Relaxed point defects in Hf4N4AsTe (P-1)

Each is one defect in a periodic cell, named by the atoms that it adds and removes. Nearby atoms may have rearranged, and its site needn't be the most stable one. Unless it was free, the lattice is the bulk crystal's, which may come from another functional.

As in place of one N atom (As9Hf32N31Te8, charge -2), relaxed in r2SCAN:
80
Lattice="-9.0459 -2.0034 -6.1987 -1.8122 10.0506 6.1925 9.0482 6.0401 -6.2115" pbc="T T T"
N 1.81 4.02 -9.577
N -1.785 4.055 -9.597
N -3.606 2.045 -9.173
N -0.008 6.066 -9.16
Hf -3.6 4.062 -8.492
Hf -0.004 4.069 -8.481
Hf 0.016 8.069 -8.491
As -1.79 12.709 -6.253
Te -5.396 0.835 -6.228
Te -1.786 3.394 -6.22
As -5.342 4.688 -6.221
As 1.813 4.859 -6.227
Te 5.311 6.881 -6.233
As 1.693 7.412 -6.24
Te -1.851 8.723 -6.213
Te 1.752 11.276 -6.242
Hf 7.247 8.116 -4.168
Hf -7.275 -0.007 -4.051
Hf 3.579 7.976 -4.064
Hf -3.586 12.094 -4.064
Hf -3.562 0.031 -3.954
Hf -3.73 4.025 -4.007
Hf 3.6 4.024 -4.021
Hf -7.232 4.104 -4.018
Hf 0.103 4.064 -4.033
Hf -3.619 8.017 -3.967
Hf -0.036 12.047 -3.995
Hf 3.631 12.099 -4.038
Hf -0.038 8.006 -3.947
N -7.248 2.037 -3.433
N 3.59 10.041 -3.434
N -3.607 10.06 -3.352
N -3.585 2.067 -3.253
N -0.069 2.095 -3.29
N -3.588 5.969 -3.313
N -0.057 5.974 -3.265
N 3.595 6.021 -3.305
N -7.228 6.069 -3.271
N -0.018 10.022 -3.285
N 7.219 10.045 -3.274
N 3.612 14.109 -3.337
N -5.452 -0.002 -2.958
N -9.078 4.031 -2.997
N 5.424 8.046 -3.003
N 5.421 12.041 -2.974
N 1.829 4.026 -2.864
N 1.802 8.028 -2.926
N -5.423 8.051 -2.878
N -1.831 12.066 -2.914
N 1.804 12.074 -2.935
N -5.457 4.016 -2.836
N -1.846 8.028 -2.838
Hf -9.133 6.03 -2.293
Hf 5.377 10.021 -2.283
Hf -5.402 10.084 -2.264
Hf 1.785 14.094 -2.252
Hf 5.458 14.06 -2.255
Hf -5.476 1.959 -2.235
Hf 1.757 1.988 -2.231
Hf -5.402 6.046 -2.19
Hf 1.821 6.072 -2.186
Hf -1.851 10.045 -2.195
Hf 1.836 10.05 -2.25
Hf -1.795 2.073 -2.095
Hf -1.85 5.969 -2.112
As -1.858 4.029 -0.21
Te 3.62 12.957 -0.054
As 0.07 1.159 -0.036
As -3.699 6.884 -0.025
Te 0.078 7.176 -0.009
As 3.602 9.248 -0.025
As -3.661 9.428 0
Te -0.033 11.18 -0.007
Hf -1.86 5.948 2.042
Hf 1.819 10.045 2.186
Hf -1.887 10.073 2.188
N -1.861 8.036 2.792
N 1.803 12.053 2.885
N -0.037 10.048 3.253
N -3.608 10.065 3.363

As in place of one N atom (As9Hf32N31Te8, charge -4), relaxed in r2SCAN:
80
Lattice="-9.0459 -2.0034 -6.1987 -1.8122 10.0506 6.1925 9.0482 6.0401 -6.2115" pbc="T T T"
N 1.789 4.017 -9.478
N -1.813 4.044 -9.346
N -3.666 2.048 -9.054
N 3.585 5.995 -9.053
N 0.016 6.041 -8.979
Hf 0.074 8.102 -8.464
Hf -3.736 4.024 -8.327
Hf 0.06 4.037 -8.285
As 1.805 8.077 -6.273
Te -1.817 8.98 -6.349
Te -5.443 0.219 -6.224
As -5.399 3.972 -6.154
As -1.803 12.777 -6.205
Te -1.801 3.367 -6.074
As 1.795 4.264 -6.107
Te 5.423 7.397 -6.135
Hf -3.716 8.122 -4.207
Hf -7.115 4.043 -4.057
Hf 3.555 8.021 -4.051
Hf 0.123 8.122 -4.139
Hf -3.648 -0.083 -3.987
Hf 3.516 4.029 -3.989
Hf -0.027 12.095 -3.984
Hf 3.609 12.128 -4.022
Hf -7.284 -0.056 -3.948
Hf -3.696 3.945 -3.883
Hf 0.107 4.062 -3.89
Hf 7.235 7.984 -3.902
Hf -3.629 12.176 -3.948
N -3.588 6.079 -3.511
N 3.613 10.069 -3.477
N -0.032 1.929 -3.371
N -7.214 1.996 -3.429
N -7.163 6.05 -3.389
N -0.016 6.098 -3.418
N 7.249 10.04 -3.439
N -3.663 10.128 -3.427
N 0.035 10.096 -3.396
N -3.594 1.912 -3.298
N 3.568 6.035 -3.32
N 3.582 14.061 -3.281
N -1.824 8.209 -3.193
N -8.996 4.03 -2.983
N -5.406 8.079 -2.973
N 5.422 12.053 -2.983
N 1.811 8.068 -2.886
N -1.814 12.087 -2.862
N 1.811 12.092 -2.878
N -5.408 4.013 -2.768
N 5.396 8.037 -2.84
N 1.791 4.006 -2.731
Hf 1.773 1.894 -2.28
Hf -9.012 6.023 -2.306
Hf -5.34 6.104 -2.301
Hf -1.84 6.396 -2.331
Hf 5.352 10.045 -2.281
Hf -5.425 10.077 -2.306
Hf -1.839 10.068 -2.332
Hf 1.879 10.085 -2.251
Hf -1.752 1.665 -2.172
Hf -5.505 1.942 -2.18
Hf 1.844 6.088 -2.162
Hf 5.462 14 -2.241
Hf 1.743 14.065 -2.135
As -1.838 4.047 -1.636
As -3.654 6.838 -0.094
As -3.638 9.36 -0.069
As 3.611 9.82 -0.11
Te -0.054 10.657 -0.091
As 0.054 1.21 0.014
Te -7.237 5.808 -0.048
Te 0.014 6.74 -0.005
Te 3.666 13.539 0.008
Hf -1.81 9.954 2.109
Hf 1.88 10.036 2.076
Hf -1.794 6.012 2.152
N 1.78 12.04 2.795
N -1.786 7.984 2.857
N -3.604 9.869 3.2
N 0.014 9.991 3.2

As in place of one N atom (As9Hf32N31Te8, charge +1, atomic moments summing to 0.6 μB), relaxed in r2SCAN:
80
Lattice="-9.0459 -2.0034 -6.1987 -1.8122 10.0506 6.1925 9.0482 6.0401 -6.2115" pbc="T T T"
N -1.796 4.067 -9.567
N 1.81 4.053 -9.584
N -3.58 2.049 -9.149
N -0.009 6.079 -9.121
Hf -3.598 4.061 -8.475
Hf 0.013 4.089 -8.462
Hf -0.004 8.073 -8.414
As 1.865 4.837 -6.269
Te -5.415 0.946 -6.223
Te -1.856 3.416 -6.207
As -5.557 4.763 -6.212
Te 5.339 7.14 -6.227
As 1.713 7.371 -6.209
Te -1.849 8.845 -6.195
Te 1.812 11.307 -6.24
As -1.799 12.773 -6.246
Hf 0.198 4.089 -4.17
Hf -3.845 4.031 -4.1
Hf 7.249 8.11 -4.079
Hf -3.575 12.112 -4.054
Hf -7.275 0.029 -4.031
Hf -3.577 0.05 -4.008
Hf 3.67 4.007 -4.045
Hf -0.012 8.033 -3.975
Hf 3.588 8.022 -4.031
Hf -3.646 8.059 -4.003
Hf -0.037 12.082 -4.016
Hf 3.631 12.113 -4.039
Hf -7.257 4.07 -3.911
N -3.583 5.953 -3.362
N 3.63 6.024 -3.354
N -3.605 10.072 -3.367
N 3.602 10.064 -3.413
N -7.257 2.04 -3.314
N -3.562 2.114 -3.281
N -0.076 2.149 -3.324
N -0.086 5.951 -3.347
N -7.247 6.088 -3.287
N -0.014 10.046 -3.324
N 7.219 10.063 -3.249
N -5.427 0.031 -2.964
N 1.858 4.022 -2.982
N -9.095 4.063 -2.898
N 1.783 8.03 -2.883
N -5.398 8.057 -2.862
N 5.416 8.061 -2.943
N -1.816 12.09 -2.901
N 1.809 12.1 -2.949
N 5.407 12.073 -2.918
N -5.462 4.033 -2.829
N -1.834 8.045 -2.834
Hf 1.862 6.032 -2.289
Hf -9.122 6.077 -2.258
Hf 1.828 10.083 -2.27
Hf 1.8 14.119 -2.288
Hf -5.464 1.971 -2.208
Hf -1.773 1.962 -2.161
Hf 1.775 2.025 -2.235
Hf -5.415 6.068 -2.186
Hf -1.895 6.106 -2.206
Hf 5.376 10.035 -2.236
Hf -5.379 10.101 -2.229
Hf -1.847 10.084 -2.216
Hf 5.444 14.091 -2.249
As -2.143 3.969 -0.206
Te 3.612 13.081 -0.064
As 0.076 1.206 -0.031
Te 0.127 5.433 -0.047
As -3.579 6.913 -0.03
As 3.595 9.302 -0.01
As -3.652 9.461 -0.008
Te -0.006 10.925 -0.009
Hf -1.894 6.003 2.172
Hf -1.86 10.086 2.171
Hf 1.836 10.075 2.215
N -5.423 8.095 2.835
N -1.845 8.069 2.79
N 1.834 12.066 2.904
N -3.612 10.076 3.336
N -0.04 10.096 3.268

As in place of one N atom (As9Hf32N31Te8, charge +3, atomic moments summing to 0.6 μB), loosely relaxed in r2SCAN:
80
Lattice="-9.0459 -2.0034 -6.1987 -1.8122 10.0506 6.1925 9.0482 6.0401 -6.2115" pbc="T T T"
N 1.802 4.036 -9.471
N -1.813 4.046 -9.344
N -3.645 2.03 -9.085
N -0.03 6.053 -9.03
Hf -3.692 4.023 -8.365
Hf -0.017 8.075 -8.437
Hf 0.011 4.036 -8.328
As 6.968 5.969 -6.344
As -1.708 12.798 -6.271
Te -5.56 0.756 -6.23
Te -1.84 3.112 -6.181
As -5.46 4.753 -6.218
As 1.847 4.82 -6.204
As 1.867 7.355 -6.211
Te -1.781 8.857 -6.226
Hf -3.744 0.014 -4.122
Hf -7.207 4.018 -4.033
Hf -3.663 4.023 -4.027
Hf 0.002 4.043 -4.039
Hf 3.587 4.005 -4.013
Hf 3.565 8.01 -4.013
Hf -3.624 8.055 -4.028
Hf 0.011 8.052 -3.985
Hf 3.627 12.091 -4.026
Hf -7.302 -0.004 -3.91
Hf 7.194 7.989 -3.937
Hf -3.644 12.148 -3.94
Hf -0.014 12.077 -3.904
N -0.097 1.911 -3.364
N -7.215 6.028 -3.417
N -3.613 6.017 -3.409
N -0.016 6.024 -3.374
N 3.602 10.069 -3.407
N -3.558 1.904 -3.303
N -7.25 2.022 -3.29
N 3.591 6.006 -3.349
N 7.202 10.04 -3.322
N -3.627 10.076 -3.339
N 0.011 10.054 -3.298
N -9.088 4.048 -2.986
N -5.442 0.001 -2.907
N -5.411 3.985 -2.895
N -1.824 4.025 -2.911
N 1.771 3.961 -2.941
N -5.409 8.042 -2.908
N -1.812 8.041 -2.893
N 1.808 8.035 -2.853
N 5.389 8.017 -2.886
N -1.828 12.078 -2.866
N 1.848 12.111 -2.899
N 5.409 12.059 -2.885
Hf -9.075 6.055 -2.409
Hf 1.787 1.944 -2.342
Hf -5.395 6.048 -2.273
Hf 5.43 14.005 -2.304
Hf -5.472 1.983 -2.187
Hf -1.835 2.117 -2.236
Hf 1.807 6.017 -2.245
Hf -1.843 6.05 -2.249
Hf -5.398 10.05 -2.236
Hf -1.852 10.049 -2.224
Hf 5.376 10.017 -2.236
Hf 1.853 10.055 -2.243
Hf 1.79 14.117 -2.212
Te -7.368 5.832 -0.061
Te 0.032 11.001 -0.068
As 0.134 1.229 -0.036
Te -3.603 3.045 0.008
Te 0.006 5.159 -0.046
As -3.641 6.748 -0.047
As -3.662 9.296 -0.02
As 3.639 9.293 -0.041
Te 3.643 13.101 -0.015
Hf -1.745 10.075 1.978
Hf -1.855 5.98 2.148
Hf 1.89 10.044 2.121
N -1.905 8.103 2.746
N -5.368 8.136 2.863
N 1.825 12.034 2.853
N 0.002 10.031 3.107

As in place of one N atom (As9Hf32N31Te8, charge -1, atomic moments summing to 0.6 μB), relaxed in r2SCAN:
80
Lattice="-9.0459 -2.0034 -6.1987 -1.8122 10.0506 6.1925 9.0482 6.0401 -6.2115" pbc="T T T"
N -1.781 4.048 -9.582
N 1.814 4.018 -9.565
N -3.595 2.042 -9.159
N -0.011 6.06 -9.159
Hf -3.595 4.061 -8.479
Hf 0.002 4.068 -8.468
Hf 0.003 8.068 -8.508
Te -5.4 0.845 -6.224
Te -1.801 3.427 -6.188
As -5.356 4.682 -6.222
As 1.831 4.869 -6.227
Te 5.31 6.84 -6.222
As 1.692 7.42 -6.241
Te -1.842 8.712 -6.227
Te 1.755 11.269 -6.243
As -1.788 12.691 -6.248
Hf 7.251 8.087 -4.17
Hf 0.182 4.075 -4.063
Hf 3.582 7.966 -4.063
Hf -3.581 12.09 -4.061
Hf -7.274 -0.01 -4.047
Hf -3.571 0.03 -3.956
Hf -3.801 4.029 -4.023
Hf 3.631 4.019 -4.019
Hf -7.253 4.109 -4.018
Hf -3.626 8.023 -3.98
Hf -0.03 8.012 -3.956
Hf -0.034 12.048 -3.992
Hf 3.624 12.094 -4.042
N -7.254 2.037 -3.43
N 3.591 10.034 -3.435
N -3.604 10.056 -3.354
N -0.088 2.12 -3.277
N -3.569 5.951 -3.305
N -0.079 5.953 -3.26
N 3.6 6.017 -3.29
N -7.234 6.074 -3.266
N -0.014 10.018 -3.284
N 7.219 10.043 -3.332
N 3.61 14.11 -3.339
N -3.572 2.082 -3.239
N -5.45 0.003 -2.954
N -9.09 4.037 -3.003
N 5.431 8.038 -3.005
N 5.423 12.041 -2.986
N 1.849 4.025 -2.872
N -5.416 8.044 -2.886
N 1.798 8.015 -2.931
N -1.828 12.065 -2.906
N 1.808 12.07 -2.931
N -5.478 4.017 -2.841
N -1.846 8.04 -2.844
Hf -9.138 6.034 -2.292
Hf 5.388 10.017 -2.302
Hf -5.397 10.079 -2.257
Hf 5.455 14.046 -2.255
Hf -5.486 1.955 -2.224
Hf 1.76 1.988 -2.223
Hf -5.412 6.051 -2.182
Hf 1.828 6.071 -2.176
Hf 1.841 10.047 -2.248
Hf -1.848 10.057 -2.19
Hf 1.793 14.089 -2.246
Hf -1.793 1.985 -2.065
Hf -1.857 6.063 -2.077
As -1.872 4.032 -0.295
Te 3.623 12.938 -0.051
As 0.082 1.132 -0.032
As -3.712 6.915 -0.027
Te 0.079 7.221 -0.007
As 3.599 9.247 -0.025
As -3.667 9.448 0.003
Te -0.042 11.208 0.002
Hf -1.864 5.968 2.027
Hf 1.818 10.049 2.182
Hf -1.883 10.076 2.18
N -1.865 8.043 2.787
N 1.809 12.05 2.894
N -0.044 10.056 3.249
N -3.609 10.052 3.364

As in place of one Te atom (As9Hf32N32Te7, charge -1), loosely relaxed in r2SCAN:
80
Lattice="-9.0459 -2.0034 -6.1987 -1.8122 10.0506 6.1925 9.0482 6.0401 -6.2115" pbc="T T T"
N -1.803 4.035 -9.522
N 1.788 4.021 -9.513
N -3.599 2.031 -9.058
N -0.002 6.043 -9.037
Hf 0.03 8.063 -8.426
Hf -3.572 4.032 -8.342
Hf -0.05 4.037 -8.318
Te -5.453 0.756 -6.2
As -1.81 3.842 -6.217
As -5.53 4.767 -6.223
As 1.891 4.781 -6.212
As 1.834 7.321 -6.216
Te -1.809 8.902 -6.21
Te 1.804 11.334 -6.219
As -1.818 12.816 -6.21
Hf -3.573 4.011 -4.102
Hf -0.042 4.047 -4.098
Hf -7.288 -0.034 -3.97
Hf -3.589 -0.017 -3.986
Hf -7.199 4.047 -4.007
Hf 3.598 4.034 -3.975
Hf -3.644 8.031 -4.01
Hf 0.019 8.035 -3.998
Hf 3.6 8.009 -3.98
Hf 7.262 8.034 -3.97
Hf -3.597 12.089 -3.971
Hf -0.049 12.074 -3.967
Hf 3.641 12.087 -3.993
N -3.599 2.002 -3.363
N -0.017 2.02 -3.388
N -3.617 6.022 -3.388
N -0.01 6.039 -3.362
N -7.245 2.01 -3.344
N -7.236 6.04 -3.332
N 3.629 6.023 -3.319
N -0.009 10.047 -3.307
N 7.24 10.04 -3.31
N -3.62 10.054 -3.337
N 3.619 10.052 -3.341
N 3.627 14.081 -3.336
N -5.421 -0.013 -2.898
N -9.049 4.033 -2.916
N -5.41 4.01 -2.929
N -1.813 4.027 -2.931
N 1.792 4.011 -2.922
N -5.417 8.041 -2.866
N -1.813 8.032 -2.898
N 1.803 8.042 -2.873
N 5.434 8.028 -2.878
N 1.806 12.075 -2.909
N 5.43 12.052 -2.89
N -1.825 12.065 -2.831
Hf -5.44 1.998 -2.263
Hf -1.786 2.023 -2.253
Hf 1.771 2.006 -2.254
Hf -1.831 6.032 -2.263
Hf -9.07 6.037 -2.244
Hf -5.386 6.017 -2.248
Hf 1.822 6.021 -2.242
Hf -1.843 10.024 -2.219
Hf 5.402 10.019 -2.222
Hf -5.405 10.065 -2.219
Hf 1.828 10.062 -2.237
Hf 1.773 14.093 -2.239
Hf 5.453 14.075 -2.231
As 0.015 1.275 -0.001
Te -3.607 2.738 -0.004
Te -0.032 5.216 -0.03
As -3.628 6.764 -0.019
As -3.598 9.31 -0.005
As 3.62 9.306 -0.012
Te -0.004 10.83 -0.01
Te 3.647 13.283 -0.004
Hf -1.833 6.005 2.208
Hf -1.843 10.037 2.193
Hf 1.835 10.044 2.221
N -1.818 8.026 2.837
N 1.816 12.051 2.891
N -3.615 10.046 3.344
N -0.011 10.041 3.298

As in place of one Te atom (As9Hf32N32Te7, charge -3), loosely relaxed in r2SCAN:
80
Lattice="-9.0459 -2.0034 -6.1987 -1.8122 10.0506 6.1925 9.0482 6.0401 -6.2115" pbc="T T T"
N -1.778 4.027 -9.607
N 1.774 4.017 -9.603
N -3.588 2.027 -9.104
N 0.004 6.034 -9.07
Hf 0.035 8.049 -8.467
Hf -3.534 4.027 -8.409
Hf -0.048 4.028 -8.372
Te -5.346 0.789 -6.199
As -1.801 3.73 -6.24
As -5.46 4.752 -6.228
As 1.869 4.769 -6.236
As 1.874 7.309 -6.241
Te -1.815 8.244 -6.222
Te 1.874 11.226 -6.201
As -1.82 12.159 -6.197
Hf -7.322 -0.014 -4.051
Hf -3.563 3.998 -4.085
Hf -0.039 4.049 -4.093
Hf 7.321 8.049 -4.068
Hf 3.6 4.013 -3.97
Hf -7.206 4.083 -3.974
Hf -3.671 8.017 -3.997
Hf 0.025 8.025 -4.002
Hf 3.616 8.013 -4.009
Hf -0.092 12.045 -4.028
Hf -3.544 12.058 -4.046
Hf 3.645 12.099 -3.967
Hf -3.566 -0.011 -3.939
N -7.248 2.03 -3.388
N -0.014 2.027 -3.381
N -3.627 6.015 -3.373
N -0.005 6.04 -3.372
N -3.612 10.039 -3.358
N 7.251 10.047 -3.375
N -3.584 2.007 -3.33
N -7.252 6.048 -3.255
N 3.641 6.021 -3.35
N -0.021 10.028 -3.314
N 3.619 10.048 -3.342
N 3.632 14.082 -3.305
N -5.432 -0.009 -2.924
N -9.064 4.032 -2.86
N -5.407 4.014 -2.93
N -1.797 4.042 -2.916
N 1.786 4.03 -2.903
N -1.823 8.03 -2.9
N 1.82 8.046 -2.902
N 5.456 8.016 -2.945
N 1.791 12.067 -2.929
N -5.43 8.041 -2.835
N 5.433 12.04 -2.844
N -1.823 12.054 -2.832
Hf -5.444 1.991 -2.284
Hf -1.834 6.045 -2.266
Hf 1.847 6.039 -2.259
Hf 5.412 9.986 -2.262
Hf 1.743 14.09 -2.285
Hf 1.72 2.041 -2.181
Hf -1.737 2.051 -2.183
Hf -5.395 6.011 -2.22
Hf -1.846 10.013 -2.224
Hf -5.405 10.086 -2.229
Hf 1.823 10.063 -2.25
Hf -9.128 6.021 -2.141
Hf 5.488 14.062 -2.144
As 0.017 1.966 -0.017
Te -3.689 2.834 -0.031
Te -0.026 5.967 -0.016
As -3.682 6.775 0.003
As -3.588 9.318 0.018
As 3.549 9.301 -0.004
Te -0.005 10.836 0.016
Te 3.549 13.258 -0.009
Hf -1.842 6.029 2.244
Hf -1.843 10.039 2.251
Hf 1.795 10.041 2.29
N -1.827 8.036 2.878
N 1.801 12.054 2.929
N -0.034 10.049 3.395
N -3.6 10.053 3.427

N in place of one Hf atom (As8Hf31N33Te8, charge +1), loosely relaxed in r2SCAN:
80
Lattice="-9.0459 -2.0034 -6.1987 -1.8122 10.0506 6.1925 9.0482 6.0401 -6.2115" pbc="T T T"
N 1.253 5.414 -9.828
N 1.691 4.196 -9.453
N -1.775 4.066 -9.379
N -3.645 2.074 -9.084
N 0.233 5.889 -9.062
N 3.867 6.051 -8.832
Hf 0.176 8.106 -8.493
Hf -3.681 4.075 -8.39
Hf -0.087 3.895 -8.196
Te -1.88 3.085 -6.163
As -5.42 4.799 -6.219
As 1.805 4.837 -6.194
As 1.851 7.363 -6.21
Te 5.619 8.459 -6.2
Te -1.787 8.687 -6.24
Te 1.758 11.288 -6.235
As -1.859 12.876 -6.22
Te -5.541 -0.043 -6.144
Hf -7.173 4.081 -3.987
Hf -3.674 4.095 -3.995
Hf 0.032 4.097 -4.002
Hf 3.58 4.069 -3.992
Hf -3.643 8.095 -4.031
Hf 0.028 8.085 -4
Hf 3.579 8.066 -4.001
Hf -3.624 12.122 -3.95
Hf -0.007 12.068 -3.991
Hf 3.644 12.127 -4.029
Hf -3.653 0.011 -3.939
Hf 7.287 8.033 -3.93
N -3.624 2.062 -3.421
N 0.009 2.063 -3.397
N -3.613 6.116 -3.379
N 0 10.104 -3.353
N 3.621 10.1 -3.37
N -7.175 2.16 -3.306
N -7.235 6.104 -3.329
N 0.011 6.096 -3.336
N 3.605 6.078 -3.343
N 7.33 9.996 -3.304
N -3.621 10.123 -3.341
N 3.653 14.07 -3.333
N -9.041 4.064 -2.898
N -1.812 4.101 -2.942
N 1.812 4.065 -2.863
N -5.431 8.112 -2.933
N -1.797 8.088 -2.912
N 1.813 8.105 -2.865
N 5.437 8.057 -2.91
N -1.794 12.092 -2.861
N 5.464 12.054 -2.922
N 1.757 12.156 -2.946
N -5.375 4.114 -2.834
Hf -1.816 2.058 -2.374
Hf -5.478 1.984 -2.259
Hf 1.8 2.011 -2.274
Hf -9.055 6.084 -2.278
Hf -1.829 6.091 -2.255
Hf 5.428 10.049 -2.252
Hf 1.841 10.116 -2.253
Hf 5.467 14.104 -2.299
Hf -5.391 6.115 -2.232
Hf 1.816 6.087 -2.214
Hf -1.856 10.044 -2.232
Hf -5.468 10.081 -2.238
Hf 1.842 14.194 -2.184
As -3.618 9.287 -0.05
As -0.094 1.199 -0.001
Te -0.001 5.306 -0.018
As -3.644 6.776 -0.029
As 3.632 9.343 -0.042
Te 0 10.866 -0.049
Te 3.68 13.331 -0.025
Hf -1.793 6.017 2.211
Hf -1.841 10.068 2.159
Hf 1.827 10.072 2.166
N -1.798 8.046 2.789
N 1.789 12.099 2.83
N -0.02 10.073 3.247
N -3.602 10.075 3.284

N in place of one Hf atom (As8Hf31N33Te8, charge +3), loosely relaxed in r2SCAN:
80
Lattice="-9.0459 -2.0034 -6.1987 -1.8122 10.0506 6.1925 9.0482 6.0401 -6.2115" pbc="T T T"
N 0.964 5.167 -10.218
N 1.698 4.194 -9.717
N -1.779 4.114 -9.414
N 0.222 5.903 -9.386
N -3.633 2.116 -9.159
N 3.845 6.055 -8.809
Hf 0.166 8.077 -8.537
Hf -3.686 4.093 -8.424
Hf -0.059 3.961 -8.278
As 1.797 7.32 -6.251
Te -1.81 8.747 -6.264
Te -5.256 0.264 -6.151
Te -1.808 3.116 -6.197
As -5.454 4.835 -6.245
As 1.77 4.791 -6.214
Te 1.936 11.221 -6.226
As -1.763 12.753 -6.165
As -8.815 -0.922 -5.919
Hf -3.678 4.102 -4.053
Hf 0.018 8.052 -4.058
Hf 3.554 8.08 -4.053
Hf 0.012 12.01 -4.066
Hf -7.183 4.083 -3.999
Hf 0.031 4.061 -3.967
Hf 3.564 4.098 -4.021
Hf -3.646 8.102 -4.044
Hf 7.17 8.086 -4.045
Hf 3.644 12.135 -3.98
Hf -3.602 12.161 -3.983
Hf -3.619 0.008 -3.822
N -3.606 2.077 -3.386
N -3.619 6.113 -3.423
N 0.004 6.08 -3.363
N 3.595 6.098 -3.383
N -0.01 10.081 -3.404
N -3.596 10.163 -3.381
N -7.179 2.147 -3.345
N -7.235 6.093 -3.285
N 7.308 9.99 -3.304
N 3.594 10.112 -3.338
N 3.658 14.07 -3.261
N 0.014 2.079 -3.178
N -1.834 4.112 -2.974
N -1.812 8.088 -2.966
N 5.396 8.07 -2.956
N -9.032 4.041 -2.857
N -5.379 4.105 -2.899
N -5.419 8.127 -2.911
N 1.794 8.104 -2.923
N -1.738 12.141 -2.851
N 5.455 12.051 -2.894
N 1.722 12.164 -2.936
N 1.833 4.082 -2.845
Hf -1.919 2.141 -2.274
Hf -5.384 6.096 -2.262
Hf -1.831 6.099 -2.304
Hf -5.441 10.142 -2.311
Hf -1.83 10.056 -2.308
Hf 1.826 10.087 -2.273
Hf -5.509 1.994 -2.245
Hf 1.87 2.062 -2.168
Hf -9.027 6.051 -2.175
Hf 1.813 6.101 -2.235
Hf 5.405 10.05 -2.247
Hf 5.455 14.088 -2.184
Hf 1.812 14.182 -2.173
Te -3.55 2.823 -0.02
Te -0.062 5.343 -0.027
As -3.6 6.834 -0.011
As -3.509 9.252 0.004
As 3.57 9.346 -0.038
Te -0.13 10.143 0.022
Te 3.603 13.263 -0.019
Hf 1.818 10.064 2.25
Hf -1.796 6.045 2.272
Hf -1.827 10.096 2.411
N 1.787 12.117 2.839
N -1.792 8.044 2.935
N 0.017 10.087 3.419
N -3.613 10.099 3.502

N in place of one Hf atom (As8Hf31N33Te8, charge -1), loosely relaxed in r2SCAN:
80
Lattice="-9.0459 -2.0034 -6.1987 -1.8122 10.0506 6.1925 9.0482 6.0401 -6.2115" pbc="T T T"
N 1.177 5.345 -10.279
N 1.75 4.164 -9.673
N -1.825 4.052 -9.503
N 0.163 5.954 -9.348
N -3.64 2.054 -9.12
N 3.865 6.074 -8.855
Hf 0.169 7.999 -8.559
Hf 0.009 4.034 -8.411
Hf -3.671 4.05 -8.441
Te -1.792 3.252 -6.224
As -5.422 4.788 -6.231
As 1.777 4.778 -6.234
As 1.819 7.321 -6.232
Te -1.771 8.642 -6.234
Te 1.817 11.24 -6.231
As -1.823 12.676 -6.189
Te -5.426 0.573 -6.138
As -8.853 -0.969 -5.923
Hf 3.579 4.029 -4
Hf -7.183 4.071 -3.98
Hf -3.667 4.093 -4.026
Hf 0.026 4.051 -3.958
Hf 7.235 8.013 -4.047
Hf -3.647 8.092 -4.005
Hf 0.018 8.065 -3.981
Hf 3.565 8.062 -4.015
Hf -0.029 12.046 -4.032
Hf -3.599 12.098 -3.984
Hf 3.633 12.114 -4.013
Hf -3.624 0.012 -3.925
N -3.583 2.071 -3.403
N -3.611 6.101 -3.373
N 3.594 6.053 -3.385
N -7.165 2.151 -3.323
N -7.239 6.087 -3.295
N 0.009 6.067 -3.328
N 7.275 9.986 -3.323
N -3.611 10.103 -3.321
N -0.007 10.073 -3.321
N 3.601 10.088 -3.34
N -0.005 2.05 -3.22
N -9.051 4.034 -2.893
N 1.82 4.04 -2.855
N -5.37 4.104 -2.875
N -1.823 4.092 -2.925
N 5.401 8.039 -2.937
N -5.426 8.101 -2.868
N -1.802 8.076 -2.886
N 1.81 8.084 -2.855
N 5.444 12.043 -2.893
N -1.796 12.096 -2.874
N 1.749 12.14 -2.948
Hf -5.486 1.985 -2.252
Hf -1.893 2.086 -2.275
Hf 1.771 14.207 -2.271
Hf -9.062 6.036 -2.228
Hf -5.389 6.092 -2.214
Hf -1.837 6.083 -2.239
Hf 1.831 6.064 -2.22
Hf 5.416 10.021 -2.247
Hf -5.447 10.109 -2.191
Hf -1.85 10.053 -2.203
Hf 1.823 10.113 -2.233
Hf 5.439 14.082 -2.242
Hf 1.833 2.011 -2.147
Te -3.566 2.813 -0.026
Te 0.01 5.313 -0.016
As -3.623 6.79 -0.008
As -3.538 9.328 0.009
As 3.605 9.337 -0.014
Te 0.006 10.894 0.022
Te 3.612 13.319 -0.03
Hf -1.812 6.003 2.235
Hf 1.819 10.069 2.238
Hf -1.841 10.079 2.271
N -5.401 8.031 2.857
N -1.813 8.042 2.851
N 1.794 12.08 2.898
N -3.612 10.076 3.412
N -0.006 10.065 3.362
